Relaxed point defects in La3Sc5O12 (Ia-3d)

Each is one defect in a periodic cell, named by the atoms that it adds and removes. Nearby atoms may have rearranged, and its site needn't be the most stable one. Unless it was free, the lattice is the bulk crystal's, which may come from another functional.

One interstitial Sc atom (La12O48Sc21, charge +3), loosely relaxed in r2SCAN:
81
Lattice="6.5796 6.5796 -6.5796 6.5796 6.5796 6.5796 6.5796 -6.5796 -6.5796" pbc="T T T"
O 12.746 0.909 -11.135
Sc 11.658 -0.626 -10.419
O 14.42 2.383 -9.48
O 10.427 1.174 -9.429
Sc 12.324 1.643 -9.054
Sc 13.695 3.895 -8.361
O 9.208 3.564 -7.934
O 8.571 -0.322 -7.28
O 12.736 2.133 -7.16
O 7.28 -4.572 -6.946
O 13.958 4.741 -6.652
Sc 9.926 -1.616 -6.615
Sc 9.901 4.922 -6.641
La 9.787 1.654 -6.497
La 16.382 4.944 -6.523
Sc 13.152 6.676 -6.459
O 7.316 2.032 -6.25
O 11.221 -0.256 -5.928
O 8.544 6.206 -5.899
O 15.143 7.058 -5.821
O 5.742 4.931 -5.611
O 9.187 -2.904 -5.262
O 15.679 2.827 -5.28
O 10.564 3.626 -5.286
La 6.655 -3.174 -5.058
La 13.138 3.288 -4.974
Sc 6.579 3.262 -4.897
O 6.886 -0.677 -4.585
O 13.496 0.669 -4.586
O 12.821 5.928 -4.542
O 16.513 5.144 -4.099
O 9.528 1.264 -4.025
O 10.233 7.871 -3.997
O 5.244 2.592 -3.621
O 7.872 3.978 -3.605
O 14.449 9.215 -3.629
La 8.338 6.477 -3.367
Sc 8.179 0.027 -3.286
La 11.547 0.031 -3.332
La 4.901 0.092 -3.316
Sc 16.322 3.207 -3.291
Sc 9.888 3.263 -3.282
La 14.834 6.597 -3.283
Sc 9.869 9.792 -3.299
Sc 11.556 6.595 -3.234
O 11.819 2.495 -2.963
O 14.403 3.953 -2.956
O 5.402 -2.85 -2.886
O 10.27 5.218 -2.593
O 8.889 -1.642 -2.45
O 2.896 1.268 -2.533
O 6.166 6.146 -2.115
O 6.905 0.719 -1.959
O 12.829 7.386 -1.951
Sc 13.096 3.288 -1.685
La 13.191 9.852 -1.685
La 6.604 3.215 -1.615
O 4.001 3.654 -1.359
O 9.145 2.918 -1.332
O 10.658 9.601 -1.278
O 11.143 0.276 -0.799
O 8.609 6.862 -0.76
O 4.642 -0.349 -0.721
O 12.45 4.665 -0.404
Sc 9.877 8.219 -0.052
Sc 13.162 0.088 -0.008
La 3.296 1.649 -0.011
Sc 9.92 1.662 -0.015
La 9.9 4.937 -0.039
Sc 6.662 6.591 0.009
Sc 13.148 6.615 -0.021
O 7.247 4.618 0.3
O 5.816 2.037 0.385
O 11.195 6.964 0.719
O 10.621 3.017 1.259
Sc 6.536 3.359 1.656
O 9.569 5.266 2.616
O 5.191 4.08 2.943
Sc 9.854 3.292 3.205
Sc 8.211 6.52 3.328
O 6.92 5.803 4.671

One interstitial Sc atom (La12O48Sc21, charge +2, atomic moments summing to 0.8 μB), loosely relaxed in r2SCAN:
81
Lattice="6.5796 6.5796 -6.5796 6.5796 6.5796 6.5796 6.5796 -6.5796 -6.5796" pbc="T T T"
O 12.784 0.926 -11.162
Sc 11.599 -0.52 -10.378
O 10.399 1.168 -9.459
O 14.445 2.372 -9.507
Sc 12.371 1.646 -9.09
Sc 13.658 3.81 -8.31
O 9.215 3.564 -7.935
O 8.569 -0.316 -7.275
O 12.752 2.132 -7.118
O 7.287 -4.57 -6.959
Sc 6.578 -6.493 -6.576
Sc 9.923 -1.613 -6.619
O 13.966 4.762 -6.636
Sc 9.904 4.914 -6.639
La 9.789 1.655 -6.502
La 16.381 4.943 -6.521
Sc 13.158 6.678 -6.464
O 7.305 2.051 -6.245
O 11.22 -0.262 -5.933
O 8.55 6.201 -5.907
O 15.142 7.072 -5.812
O 5.72 4.949 -5.615
O 9.192 -2.902 -5.267
O 15.673 2.813 -5.28
O 10.562 3.62 -5.284
La 6.663 -3.168 -5.046
La 13.147 3.284 -4.975
Sc 6.551 3.288 -4.896
O 6.898 -0.663 -4.592
O 13.498 0.655 -4.578
O 12.81 5.94 -4.541
O 16.496 5.121 -4.103
O 9.53 1.248 -4.018
O 10.242 7.868 -4.002
O 5.236 2.57 -3.624
O 7.877 3.962 -3.614
O 14.44 9.223 -3.63
La 8.326 6.465 -3.381
Sc 8.179 0.011 -3.265
La 11.55 0.024 -3.335
La 4.907 0.064 -3.306
Sc 16.325 3.204 -3.295
Sc 9.88 3.255 -3.283
La 14.838 6.599 -3.285
Sc 9.86 9.793 -3.294
Sc 11.55 6.593 -3.224
O 11.812 2.494 -2.962
O 5.392 -2.816 -2.906
O 14.401 3.943 -2.947
O 10.268 5.21 -2.592
O 2.906 1.258 -2.53
O 8.898 -1.652 -2.436
O 6.188 6.109 -2.108
O 6.907 0.736 -1.954
O 12.827 7.388 -1.946
Sc 13.087 3.289 -1.682
La 13.198 9.858 -1.684
La 6.589 3.242 -1.624
O 3.995 3.651 -1.357
O 9.141 2.922 -1.33
O 10.667 9.595 -1.278
O 11.141 0.284 -0.806
O 8.62 6.864 -0.767
O 4.641 -0.35 -0.715
O 12.452 4.673 -0.403
Sc 9.881 8.218 -0.052
La 3.298 1.647 -0.012
Sc 9.916 1.663 -0.02
La 9.894 4.937 -0.029
Sc 6.655 6.609 -0.02
Sc 13.146 6.626 -0.015
O 7.26 4.62 0.301
O 5.813 2.046 0.376
O 11.192 6.961 0.723
O 10.627 3.014 1.246
Sc 6.538 3.365 1.648
O 9.564 5.261 2.606
O 5.193 4.084 2.94
Sc 9.883 3.272 3.21
Sc 8.216 6.515 3.328
O 6.923 5.796 4.672

O in place of one La atom (La11O49Sc20, charge -1), loosely relaxed in r2SCAN:
80
Lattice="6.5796 6.5796 -6.5796 6.5796 6.5796 6.5796 6.5796 -6.5796 -6.5796" pbc="T T T"
O 12.633 0.851 -11.38
Sc 9.887 -3.264 -9.862
Sc 11.716 -0.001 -9.872
Sc 9.886 3.263 -9.883
Sc 16.352 3.327 -9.807
O 14.409 2.811 -9.525
O 10.321 1.287 -9.184
Sc 13.101 3.332 -8.208
O 9.161 3.567 -7.918
O 8.588 -0.388 -7.287
O 7.289 -4.582 -7.011
O 12.404 1.974 -6.921
O 13.878 4.614 -6.907
Sc 9.895 4.902 -6.655
Sc 9.912 -1.685 -6.557
Sc 6.595 -0.013 -6.569
La 9.891 1.603 -6.594
La 16.471 4.962 -6.577
O 7.298 1.964 -6.259
O 8.547 6.21 -6.243
O 15.172 6.964 -5.881
O 11.163 -0.373 -5.773
O 9.201 -3.03 -5.273
O 10.561 3.644 -5.27
O 15.741 3.007 -5.247
Sc 6.518 3.245 -4.959
La 6.582 -3.375 -4.933
La 13.169 3.269 -4.932
O 6.956 -0.717 -4.614
O 12.838 5.86 -4.589
O 13.441 0.789 -4.519
O 9.531 1.304 -4.012
O 16.899 5.292 -3.982
O 10.016 7.641 -3.936
O 5.227 2.536 -3.643
O 7.832 3.755 -3.643
O 14.488 9.103 -3.635
Sc 9.775 3.242 -3.36
La 4.932 0 -3.293
Sc 8.222 0 -3.293
La 11.51 -0.014 -3.295
O 9.135 6.612 -3.258
Sc 11.616 6.568 -3.292
La 14.938 6.58 -3.291
O 14.491 4.058 -2.952
O 5.229 -2.538 -2.944
O 11.8 2.73 -2.942
O 9.987 5.531 -2.65
O 9.52 -1.312 -2.574
O 2.92 1.311 -2.592
O 6.953 0.717 -1.971
O 12.835 7.293 -2.001
O 6.069 5.73 -1.791
La 6.58 3.372 -1.657
Sc 13.161 3.35 -1.665
La 13.169 9.886 -1.651
O 9.203 3.025 -1.314
O 3.98 3.59 -1.307
O 10.563 9.507 -1.321
O 4.65 -0.381 -0.759
O 11.161 0.366 -0.822
O 12.377 4.66 -0.425
O 8.545 6.948 -0.325
La 3.212 1.593 -0.103
Sc 6.594 0.013 -0.016
Sc 13.15 0.006 -0.01
Sc 9.918 1.683 -0.03
Sc 6.571 6.571 0.004
La 9.793 4.989 0.096
Sc 9.898 8.255 0.07
O 12.406 11.184 0.334
O 5.794 1.919 0.419
O 7.287 4.577 0.423
O 11.232 6.958 0.754
O 10.559 2.992 1.301
Sc 6.575 3.23 1.66
O 9.5 5.267 2.587
O 5.219 3.871 2.936
Sc 8.198 6.58 3.285
O 6.871 5.79 4.518

O in place of one La atom (La11O49Sc20, charge -3), loosely relaxed in r2SCAN:
80
Lattice="6.5796 6.5796 -6.5796 6.5796 6.5796 6.5796 6.5796 -6.5796 -6.5796" pbc="T T T"
O 12.145 1.143 -11.406
O 13.26 0.155 -11.038
Sc 9.901 3.256 -9.874
Sc 11.62 -0.064 -9.77
O 14.483 2.851 -9.538
O 10.244 1.274 -9.141
Sc 13.161 3.3 -8.21
O 9.173 3.571 -7.902
O 8.603 -0.368 -7.298
O 7.292 -4.587 -6.911
O 12.444 1.959 -6.921
O 13.882 4.591 -6.89
Sc 10.003 -1.635 -6.657
Sc 9.961 4.892 -6.663
La 16.46 4.927 -6.62
Sc 6.599 6.559 -6.576
Sc 13.187 6.584 -6.566
La 9.881 1.632 -6.535
O 8.604 6.177 -6.285
O 7.307 1.977 -6.238
O 15.188 6.916 -5.833
O 11.166 -0.324 -5.733
O 9.205 -2.853 -5.315
O 15.745 2.973 -5.263
O 10.616 3.641 -5.246
La 6.674 -3.195 -4.912
Sc 6.573 3.285 -4.932
La 13.157 3.27 -4.908
O 6.946 -0.682 -4.597
O 12.778 5.888 -4.579
O 13.506 0.745 -4.547
O 10.433 8.045 -4.153
O 9.538 1.3 -4.017
O 16.85 5.258 -3.917
O 5.252 2.546 -3.662
O 7.886 3.76 -3.598
O 14.487 9.105 -3.633
La 4.937 0.004 -3.276
Sc 8.257 0 -3.281
La 11.522 0.001 -3.272
Sc 3.297 3.266 -3.274
Sc 11.403 6.574 -3.284
La 14.81 6.569 -3.286
Sc 9.862 3.309 -3.249
O 5.258 -2.552 -2.902
O 11.875 2.524 -2.926
O 14.466 4 -2.93
O 2.934 1.289 -2.618
O 9.549 -1.296 -2.534
O 10.435 5.101 -2.42
O 6.959 0.681 -1.974
O 12.786 7.267 -1.989
La 6.607 3.31 -1.636
Sc 13.145 3.297 -1.63
O 5.83 5.641 -1.628
La 13.163 9.872 -1.649
O 9.185 2.863 -1.258
O 3.971 3.491 -1.304
O 10.589 9.483 -1.333
O 4.686 -0.362 -0.751
O 11.181 0.317 -0.779
O 8.547 6.927 -0.457
O 12.516 4.618 -0.309
La 9.848 4.944 -0.053
Sc 6.592 6.549 0.049
Sc 13.17 6.583 -0.015
Sc 9.888 8.223 0.038
La 3.266 1.597 0.068
Sc 9.964 1.627 0.072
O 5.931 1.967 0.306
O 12.394 11.142 0.311
O 7.332 4.562 0.428
O 11.223 6.938 0.731
O 10.565 3.045 1.308
Sc 6.576 3.234 1.666
O 9.527 5.258 2.645
O 5.308 4.033 2.953
Sc 3.306 3.262 3.259
Sc 8.212 6.549 3.319
O 6.899 5.809 4.6

O in place of one La atom (La11O49Sc20, charge -5), loosely relaxed in r2SCAN:
80
Lattice="6.5796 6.5796 -6.5796 6.5796 6.5796 6.5796 6.5796 -6.5796 -6.5796" pbc="T T T"
O 12.265 0.971 -11.544
Sc 11.743 -0.208 -9.944
Sc 9.922 3.292 -9.843
O 14.466 2.843 -9.597
O 10.282 1.316 -9.319
Sc 13.206 3.371 -8.217
O 11.96 -0.778 -7.988
O 9.222 3.612 -7.875
O 8.68 -0.313 -7.325
O 7.328 -4.578 -6.93
O 12.451 2.046 -6.918
O 13.886 4.663 -6.879
Sc 10.178 -1.546 -6.787
La 16.419 4.964 -6.683
Sc 6.647 0.068 -6.565
Sc 9.904 4.955 -6.588
Sc 13.133 0.033 -6.517
La 9.947 1.652 -6.543
Sc 6.579 6.534 -6.544
O 7.361 2.039 -6.276
O 8.545 6.209 -6.041
O 15.217 7.009 -5.84
O 11.244 -0.366 -5.612
O 9.307 -2.805 -5.413
O 15.681 2.964 -5.321
O 10.605 3.713 -5.214
La 6.584 -3.292 -4.922
La 13.155 3.329 -4.91
Sc 6.6 3.387 -4.827
O 6.994 -0.473 -4.566
O 13.526 0.794 -4.571
O 12.783 5.945 -4.564
O 9.87 1.291 -4.148
O 10.407 8.095 -4.129
O 16.781 5.263 -4.032
O 5.152 2.464 -3.814
O 14.505 9.183 -3.652
O 6.576 4.972 -3.617
O 7.961 2.725 -3.454
Sc 9.854 -3.204 -3.404
La 4.952 0.034 -3.287
Sc 8.247 0.428 -3.309
Sc 11.393 6.618 -3.282
La 14.874 6.635 -3.298
La 11.543 -0.045 -3.249
Sc 9.966 3.218 -3.19
O 14.494 4.049 -2.957
O 5.286 -2.497 -2.875
O 11.968 2.585 -2.91
O 9.436 -1.139 -2.615
O 2.91 1.318 -2.61
O 10.349 5.137 -2.481
O 12.783 7.305 -1.986
O 6.853 0.7 -1.914
La 6.502 3.456 -1.726
Sc 13.232 3.347 -1.619
La 13.167 9.875 -1.619
O 4.007 3.463 -1.403
O 10.508 9.55 -1.379
O 9.511 2.81 -1.158
O 11.204 0.27 -0.811
O 4.629 -0.314 -0.679
O 8.517 6.969 -0.527
O 12.589 4.649 -0.292
La 9.859 4.954 -0.087
Sc 6.598 0.094 0.027
Sc 9.878 8.24 -0.014
La 3.256 1.67 0.069
O 12.386 11.13 0.235
Sc 10.2 1.604 0.261
O 5.894 2.046 0.336
O 7.34 4.606 0.33
O 11.218 6.933 0.644
O 10.664 3.201 1.366
Sc 6.601 3.314 1.642
O 9.528 5.305 2.625
O 5.321 4.054 2.964
Sc 9.867 9.847 3.217
Sc 8.22 6.586 3.295
O 6.994 5.815 4.621

O in place of one La atom (La11O49Sc20, charge -2, atomic moments summing to 0.9 μB), loosely relaxed in r2SCAN:
80
Lattice="6.5796 6.5796 -6.5796 6.5796 6.5796 6.5796 6.5796 -6.5796 -6.5796" pbc="T T T"
O 12.582 0.871 -11.358
Sc 11.635 0.014 -9.874
O 14.458 2.812 -9.542
O 10.243 1.304 -9.17
Sc 13.131 3.312 -8.227
O 9.134 3.619 -7.897
O 8.523 -0.349 -7.343
O 7.286 -4.558 -6.992
O 12.389 1.982 -6.939
O 13.851 4.606 -6.907
Sc 6.585 -6.549 -6.554
Sc 9.862 -1.628 -6.63
Sc 13.108 -0.008 -6.579
La 9.853 1.63 -6.624
Sc 9.871 4.934 -6.599
La 16.452 4.957 -6.596
O 7.263 1.963 -6.271
O 8.564 6.255 -6.092
O 15.154 6.937 -5.883
O 11.125 -0.339 -5.829
O 9.098 -2.85 -5.301
O 15.729 2.997 -5.276
O 10.549 3.604 -5.261
Sc 6.531 3.25 -4.96
La 6.577 -3.346 -4.933
La 13.122 3.283 -4.945
O 6.874 -0.736 -4.645
O 13.438 0.78 -4.556
O 12.774 5.97 -4.618
O 10.57 8.221 -4.271
O 9.485 1.202 -4.072
O 16.832 5.296 -3.981
O 5.221 2.563 -3.651
O 7.886 3.747 -3.673
O 14.435 9.134 -3.653
Sc 9.764 3.07 -3.354
Sc 11.47 6.791 -3.365
Sc 9.843 -3.264 -3.318
Sc 8.199 -0.107 -3.334
La 4.918 0.015 -3.279
La 11.515 -0.026 -3.283
Sc 16.435 3.312 -3.298
La 14.822 6.579 -3.314
Sc 16.434 9.853 -3.282
O 11.808 2.544 -2.954
O 14.426 4.036 -2.97
O 5.222 -2.557 -2.929
O 10.61 4.989 -2.717
O 2.918 1.322 -2.621
O 9.534 -1.302 -2.526
O 9.695 5.938 -2.35
O 6.948 0.654 -2.035
O 12.775 7.327 -2.007
O 6.031 5.749 -1.815
Sc 13.097 3.322 -1.671
La 6.59 3.394 -1.666
La 13.149 9.916 -1.665
O 9.168 2.975 -1.307
O 3.95 3.608 -1.327
O 10.593 9.505 -1.347
O 11.158 0.363 -0.779
O 4.615 -0.361 -0.746
O 12.351 4.618 -0.385
O 8.508 6.954 -0.325
Sc 6.578 0.026 -0.036
La 3.252 1.649 -0.008
Sc 9.892 1.661 -0.004
Sc 13.113 6.567 -0.027
Sc 9.883 8.251 0.026
O 5.915 1.997 0.206
La 9.752 4.958 0.155
O 12.412 11.193 0.346
O 7.255 4.582 0.449
O 11.178 6.941 0.746
O 10.515 2.983 1.327
Sc 6.481 3.224 1.651
O 9.488 5.272 2.603
O 5.28 4.103 2.956
Sc 8.184 6.603 3.28
O 6.915 5.855 4.586

O in place of one La atom (La11O49Sc20, charge -4, atomic moments summing to 0.9 μB), loosely relaxed in r2SCAN:
80
Lattice="6.5796 6.5796 -6.5796 6.5796 6.5796 6.5796 6.5796 -6.5796 -6.5796" pbc="T T T"
O 12.302 0.968 -11.534
Sc 11.668 -0.122 -9.978
Sc 9.91 3.302 -9.854
O 14.471 2.855 -9.594
O 10.28 1.314 -9.282
Sc 13.211 3.38 -8.219
O 11.986 -0.772 -7.995
O 9.214 3.616 -7.878
O 8.651 -0.313 -7.338
O 7.342 -4.565 -6.936
O 12.493 2.034 -6.927
O 13.896 4.665 -6.875
Sc 10.1 -1.596 -6.796
La 16.419 4.981 -6.66
Sc 6.632 0.07 -6.564
La 9.95 1.65 -6.574
Sc 9.902 4.95 -6.588
Sc 6.588 6.576 -6.571
O 7.291 2.06 -6.252
O 8.539 6.199 -6.028
O 11.253 -0.334 -5.778
O 15.201 7.012 -5.841
O 9.293 -2.801 -5.4
O 15.699 2.969 -5.316
O 10.626 3.693 -5.234
La 6.582 -3.28 -4.926
La 13.166 3.332 -4.913
Sc 6.586 3.408 -4.802
O 6.989 -0.508 -4.569
O 13.53 0.766 -4.582
O 12.778 5.932 -4.559
O 9.864 1.249 -4.183
O 10.404 8.102 -4.122
O 16.761 5.286 -4.04
O 5.165 2.455 -3.809
O 14.492 9.182 -3.629
O 7.985 2.777 -3.507
Sc 9.856 -3.205 -3.387
O 6.491 4.978 -3.373
La 11.546 -0.05 -3.268
La 4.946 0.023 -3.293
Sc 8.255 0.386 -3.331
Sc 11.382 6.615 -3.283
La 14.835 6.639 -3.292
Sc 9.979 3.216 -3.22
O 14.499 4.049 -2.954
O 5.278 -2.51 -2.884
O 11.965 2.559 -2.916
O 9.443 -1.14 -2.622
O 2.916 1.316 -2.619
O 10.366 5.112 -2.494
O 12.763 7.303 -1.982
O 6.874 0.719 -1.916
La 6.593 3.29 -1.668
Sc 13.223 3.348 -1.628
La 13.162 9.891 -1.601
O 4.02 3.454 -1.392
O 10.552 9.582 -1.36
O 9.422 2.82 -1.19
O 11.2 0.296 -0.838
O 4.631 -0.321 -0.683
O 8.572 6.979 -0.542
O 12.571 4.645 -0.299
La 9.88 4.954 -0.096
Sc 6.595 0.072 0.036
Sc 9.923 8.258 -0.003
La 3.261 1.654 0.084
Sc 6.661 6.638 0.073
Sc 10.145 1.62 0.203
O 7.355 4.606 0.33
O 12.41 11.189 0.305
O 5.908 2.023 0.368
O 11.219 6.922 0.671
O 10.641 3.17 1.348
Sc 6.607 3.324 1.655
O 9.526 5.296 2.622
O 5.312 4.083 2.945
Sc 9.881 9.849 3.23
Sc 8.226 6.581 3.301
O 6.979 5.818 4.615

O in place of one Sc atom (La12O49Sc19, charge +1, atomic moments summing to 1.7 μB), loosely relaxed in r2SCAN:
80
Lattice="6.5796 6.5796 -6.5796 6.5796 6.5796 6.5796 6.5796 -6.5796 -6.5796" pbc="T T T"
O 12.825 0.735 -11.148
Sc 11.49 -0.005 -9.871
Sc 9.878 3.256 -9.856
O 14.602 2.496 -9.538
O 10.197 1.294 -9.135
Sc 13.224 3.222 -8.254
O 9.161 3.682 -7.879
O 8.443 -0.382 -7.336
O 7.285 -4.563 -6.958
O 12.435 1.956 -6.964
O 13.929 4.603 -7.049
La 9.85 1.631 -6.663
Sc 9.803 -1.655 -6.582
Sc 13.148 -0.008 -6.591
Sc 13.152 6.556 -6.578
Sc 6.592 -6.533 -6.549
Sc 6.546 -0.06 -6.483
Sc 9.885 4.955 -6.534
La 16.45 4.972 -6.55
O 7.207 1.954 -6.365
O 11.146 -0.367 -5.924
O 15.135 6.995 -5.914
O 8.636 6.333 -5.781
O 15.718 2.946 -5.284
O 10.579 3.591 -5.294
O 9.279 -3.063 -5.241
Sc 6.554 3.24 -4.971
La 13.136 3.338 -4.971
La 6.605 -3.347 -4.939
O 12.964 5.729 -4.722
O 6.958 -0.754 -4.606
O 13.509 0.676 -4.623
O 9.485 1.261 -4.064
O 16.737 5.301 -4.037
O 7.893 3.961 -3.714
O 5.247 2.581 -3.649
O 10.683 7.796 -3.557
O 14.44 9.135 -3.613
Sc 9.862 3.181 -3.384
La 14.677 6.531 -3.395
La 4.938 -0.022 -3.266
Sc 8.217 -0.018 -3.268
La 11.541 0.024 -3.326
Sc 16.424 3.315 -3.32
La 8.254 6.513 -3.254
Sc 9.931 -3.179 -3.204
O 5.313 -2.633 -2.956
O 11.822 2.511 -2.98
O 14.443 3.978 -2.934
O 11.519 6.908 -2.942
O 9.551 -1.293 -2.568
O 2.957 1.325 -2.581
O 10.083 5.029 -2.365
O 12.468 7.469 -2.103
O 6.923 0.757 -2.009
O 6.278 5.849 -2.028
La 6.574 3.294 -1.658
Sc 13.084 3.312 -1.672
La 13.204 10.048 -1.655
O 9.132 2.986 -1.364
O 3.983 3.702 -1.349
O 10.62 9.607 -1.26
O 4.596 -0.369 -0.768
O 11.205 0.374 -0.721
O 8.559 6.945 -0.713
O 12.41 4.604 -0.32
La 3.309 1.655 -0.165
Sc 9.88 1.677 -0.049
Sc 9.877 8.247 -0.012
La 9.842 4.948 0.117
O 5.797 1.966 0.329
O 7.288 4.575 0.359
O 12.485 11.238 0.394
O 11.163 6.935 0.759
O 10.578 2.919 1.322
Sc 6.553 3.248 1.636
O 9.519 5.252 2.609
O 5.3 4.068 2.945
Sc 8.232 6.598 3.28
O 6.968 5.909 4.633

O in place of one Sc atom (La12O49Sc19, charge -1), loosely relaxed in r2SCAN:
80
Lattice="6.5796 6.5796 -6.5796 6.5796 6.5796 6.5796 6.5796 -6.5796 -6.5796" pbc="T T T"
Sc 13.174 0.026 -13.116
O 12.776 0.756 -11.181
Sc 11.509 -0.013 -9.864
O 14.576 2.531 -9.549
O 10.196 1.285 -9.149
Sc 13.205 3.203 -8.267
O 9.147 3.656 -7.873
O 8.451 -0.39 -7.347
O 13.948 4.577 -7.095
O 7.3 -4.58 -6.958
O 12.421 1.942 -6.958
Sc 9.805 -1.657 -6.601
La 9.842 1.633 -6.611
Sc 13.152 6.509 -6.59
Sc 9.871 4.932 -6.533
La 16.428 4.965 -6.537
O 7.25 1.943 -6.308
O 11.132 -0.372 -5.922
O 15.113 6.981 -5.878
O 8.634 6.314 -5.794
O 9.248 -3.034 -5.265
O 15.757 2.902 -5.295
O 10.576 3.599 -5.276
Sc 6.559 3.235 -4.959
La 13.129 3.322 -4.974
La 6.593 -3.35 -4.937
O 13.032 5.621 -4.78
O 6.947 -0.73 -4.632
O 13.482 0.659 -4.609
O 9.506 1.282 -4.059
O 16.745 5.286 -4.025
O 5.243 2.557 -3.654
O 7.873 3.94 -3.694
O 14.462 9.14 -3.636
La 14.612 6.529 -3.383
La 4.922 -0.055 -3.297
Sc 8.214 0.022 -3.292
La 11.523 0.05 -3.291
Sc 9.852 3.299 -3.266
Sc 16.437 3.3 -3.329
O 11.852 7.418 -3.298
O 10.487 7.909 -3.347
Sc 16.449 9.839 -3.291
Sc 9.915 -3.178 -3.217
La 8.388 6.495 -3.215
O 5.301 -2.627 -2.959
O 11.83 2.538 -2.941
O 14.471 3.962 -2.937
O 9.538 -1.254 -2.583
O 2.944 1.312 -2.563
O 10.007 5.113 -2.388
O 6.883 0.722 -2.025
O 6.274 5.84 -2.006
O 12.538 7.546 -1.95
La 6.59 3.26 -1.658
Sc 13.125 3.305 -1.668
La 13.174 9.991 -1.656
O 9.08 2.799 -1.331
O 3.983 3.671 -1.349
O 10.62 9.701 -1.229
O 4.587 -0.397 -0.758
O 11.209 0.349 -0.708
O 8.536 6.957 -0.678
O 12.427 4.587 -0.333
La 3.308 1.639 -0.142
La 9.849 4.914 -0.058
Sc 9.919 8.237 -0.071
Sc 9.889 1.641 0.014
Sc 6.558 6.548 -0.005
Sc 13.105 6.533 0.037
O 5.788 1.934 0.322
O 7.262 4.543 0.354
O 12.508 11.226 0.401
O 11.162 6.92 0.752
O 10.601 2.945 1.317
Sc 6.535 3.214 1.646
O 9.511 5.246 2.623
O 5.288 4.066 2.933
Sc 8.222 6.58 3.275
O 6.967 5.9 4.635

O in place of one Sc atom (La12O49Sc19, charge -3), loosely relaxed in r2SCAN:
80
Lattice="6.5796 6.5796 -6.5796 6.5796 6.5796 6.5796 6.5796 -6.5796 -6.5796" pbc="T T T"
O 12.828 0.717 -11.179
Sc 11.524 0.004 -9.865
Sc 9.867 3.276 -9.841
O 14.467 2.61 -9.512
O 10.228 1.326 -9.139
Sc 13.147 3.277 -8.235
O 9.15 3.665 -7.881
O 8.541 -0.384 -7.295
O 13.94 4.611 -7.053
O 7.303 -4.584 -6.912
O 12.453 1.96 -6.946
Sc 9.882 -1.633 -6.612
Sc 13.16 0.02 -6.587
La 9.861 1.628 -6.61
La 16.433 4.965 -6.582
Sc 6.588 6.582 -6.575
Sc 13.186 6.559 -6.567
Sc 9.903 4.917 -6.533
O 7.337 1.984 -6.124
O 11.18 -0.346 -5.858
O 8.545 6.201 -5.895
O 15.168 6.981 -5.929
O 10.638 3.482 -5.392
O 9.088 -2.794 -5.266
O 15.746 2.964 -5.278
La 6.6 -3.261 -4.923
Sc 6.589 3.331 -4.92
La 13.128 3.388 -4.923
O 13.053 5.7 -4.76
O 6.905 -0.717 -4.57
O 13.509 0.702 -4.592
O 10.055 8.077 -4.202
O 9.534 1.316 -4.004
O 16.799 5.277 -4.003
O 14.48 9.177 -3.666
O 5.273 2.601 -3.642
O 7.911 4.013 -3.633
O 10.507 5.234 -3.618
La 8.458 6.633 -3.353
Sc 9.868 -3.283 -3.329
La 4.944 0.018 -3.269
Sc 8.226 0.014 -3.299
La 11.527 0.016 -3.292
Sc 9.89 3.312 -3.296
Sc 16.448 3.312 -3.292
La 14.563 6.585 -3.286
O 5.254 -2.559 -2.935
O 11.843 2.561 -2.902
O 14.482 3.984 -2.895
O 9.542 -1.258 -2.562
O 2.95 1.321 -2.608
O 10.127 5.317 -2.194
O 6.92 0.75 -2.019
O 6.21 5.841 -1.956
O 12.946 7.472 -1.848
La 13.117 9.788 -1.652
La 6.608 3.305 -1.641
Sc 13.15 3.303 -1.625
O 9.131 2.909 -1.303
O 4.031 3.624 -1.312
O 10.568 9.554 -1.318
O 4.611 -0.375 -0.719
O 11.208 0.365 -0.724
O 8.534 6.981 -0.643
O 12.443 4.602 -0.317
Sc 9.911 1.667 -0.007
Sc 13.144 6.612 -0.032
Sc 9.885 8.242 -0.008
La 3.333 1.642 0.075
La 9.842 4.954 0.102
O 5.886 1.981 0.329
O 12.427 11.186 0.343
O 7.305 4.601 0.373
O 11.171 6.952 0.768
O 10.602 2.953 1.337
Sc 6.561 3.28 1.647
O 9.512 5.264 2.588
O 5.267 4.04 2.923
Sc 8.224 6.591 3.295
O 6.933 5.903 4.605
